Relaxed surfaces of Ni5GeB2O10 (Pnma)

Miller indices refer to the conventional cell with roughly a = 9.2 Å, b = 6.0 Å, c = 12.1 Å. A slab's termination, or an adsorbate's site, needn't be the most stable one. Unless it was free, the lattice is the bulk crystal's, which may come from another functional.

A (010) slab (16 B, 8 Ge, 40 Ni and 80 O atoms), relaxed in r2SCAN+U:
144
Lattice="9.192 0 0 0 12.1435 0 0 0 26.1977" pbc="T T F"
O 8.372 1.713 7.079
O 1.141 4.962 7.197
Ni 0.04 0.064 7.251
Ni 0.156 3.35 7.269
O 7.876 7.226 7.318
O 0.985 10.431 7.261
Ni 9.05 8.813 7.366
Ni 0.065 6.029 8.408
O 1.06 7.789 8.535
O 3.055 9.051 8.549
O 1.508 0.373 8.584
Ni 7.134 1.538 8.581
B 2.223 1.605 8.641
O 3.574 1.607 8.597
O 8.135 4.347 8.603
B 6.751 4.358 8.611
B 2.452 7.776 8.555
O 5.712 10.589 8.562
B 7.063 10.555 8.625
O 7.819 11.715 8.59
O 1.485 2.749 8.744
O 6.058 3.203 8.653
Ni 2.346 4.739 8.656
O 6.081 5.589 8.667
O 3.156 6.648 8.676
O 7.712 9.333 8.742
Ge 2.025 10.595 8.738
Ni 4.712 0.065 8.777
Ge 6.898 7.252 8.777
O 5.609 7.816 9.878
Ni 4.575 9.493 9.917
O 3.424 11.167 9.86
Ni 4.636 2.68 10.019
Ni 4.561 6.071 10.012
O 8.12 6.986 10.088
O 0.925 10.387 10.123
Ni 9.165 0.023 10.152
Ni 0.039 3.43 10.16
O 3.581 4.333 10.196
Ni 9.137 8.703 10.18
O 5.724 0.952 10.252
O 8.187 1.757 10.256
O 1.135 5.118 10.307
O 3.232 8.918 11.53
O 5.678 10.416 11.537
O 1.358 0.521 11.604
Ge 6.985 1.41 11.612
B 2.096 1.681 11.611
O 3.46 1.677 11.574
O 6.044 3.149 11.596
B 6.687 4.391 11.601
O 8.054 4.381 11.638
Ge 2.414 4.675 11.595
O 5.949 5.546 11.584
Ni 9.151 6.074 11.629
O 3.179 6.536 11.611
Ni 6.786 7.457 11.632
O 1.119 7.79 11.626
B 2.497 7.758 11.582
B 7.052 10.45 11.602
Ni 2.207 10.743 11.641
O 7.742 11.675 11.61
Ni 4.531 12.123 11.615
O 1.456 2.916 11.665
O 7.783 9.29 11.664
O 5.715 0.94 12.952
O 8.174 1.738 12.995
Ni 4.601 2.649 13.044
O 3.577 4.328 12.978
O 1.12 5.124 13.007
Ni 0.016 3.414 13.131
Ni 4.601 6.067 13.079
Ni 4.579 9.486 13.067
Ni 9.187 12.138 13.118
O 8.073 7.012 13.246
O 5.613 7.809 13.203
Ni 9.187 8.72 13.154
O 1.018 10.4 13.22
O 3.476 11.196 13.19
O 6.005 3.219 14.534
O 3.14 8.988 14.533
Ni 4.637 0.002 14.569
O 1.417 0.465 14.586
Ni 7.002 1.385 14.566
B 2.099 1.686 14.616
O 3.476 1.719 14.571
B 6.736 4.379 14.596
Ni 2.388 4.671 14.557
O 6.046 5.603 14.588
Ni 0.065 6.051 14.582
O 3.238 6.593 14.594
Ge 6.803 7.482 14.586
O 1.136 7.749 14.624
B 2.5 7.752 14.587
O 7.744 9.221 14.602
O 5.734 10.453 14.56
B 7.101 10.463 14.597
Ge 2.182 10.747 14.603
O 7.839 11.618 14.614
O 1.364 2.846 14.668
O 8.11 4.344 14.661
O 8.064 7.023 15.946
O 5.601 7.829 15.942
O 3.46 11.19 15.891
Ni 4.651 2.631 16.018
Ni 4.623 6.095 16.046
Ni 4.556 9.501 16.037
O 1.015 10.404 16.002
O 5.668 0.914 16.11
O 3.67 4.316 16.075
Ni 0.035 -0.001 16.185
Ni 9.152 8.751 16.179
O 8.179 1.744 16.32
Ni 0.021 3.421 16.281
O 1.172 5.095 16.338
Ge 6.89 1.18 17.42
Ni 9.076 6.136 17.421
O 1.44 0.576 17.521
O 6.076 3.262 17.455
Ge 2.571 4.523 17.46
O 3.111 8.82 17.454
O 7.73 9.275 17.545
Ni 2.25 10.811 17.542
O 7.707 11.661 17.531
B 2.144 1.704 17.643
O 1.541 2.979 17.649
B 6.725 4.483 17.573
O 8.076 4.517 17.636
O 5.969 5.643 17.608
O 3.088 6.444 17.614
Ni 6.654 7.609 17.617
O 1.021 7.679 17.601
B 2.373 7.676 17.557
O 5.653 10.419 17.595
B 7.037 10.43 17.587
O 3.536 1.717 17.663
Ni 4.531 12.101 17.789
Ni 4.738 2.741 18.832
O 5.912 1.154 18.88
O 3.61 4.359 18.937
Ni 4.555 6.136 18.947
Ni 4.44 9.422 18.928
O 3.455 11.034 19
O 5.416 7.785 19.119
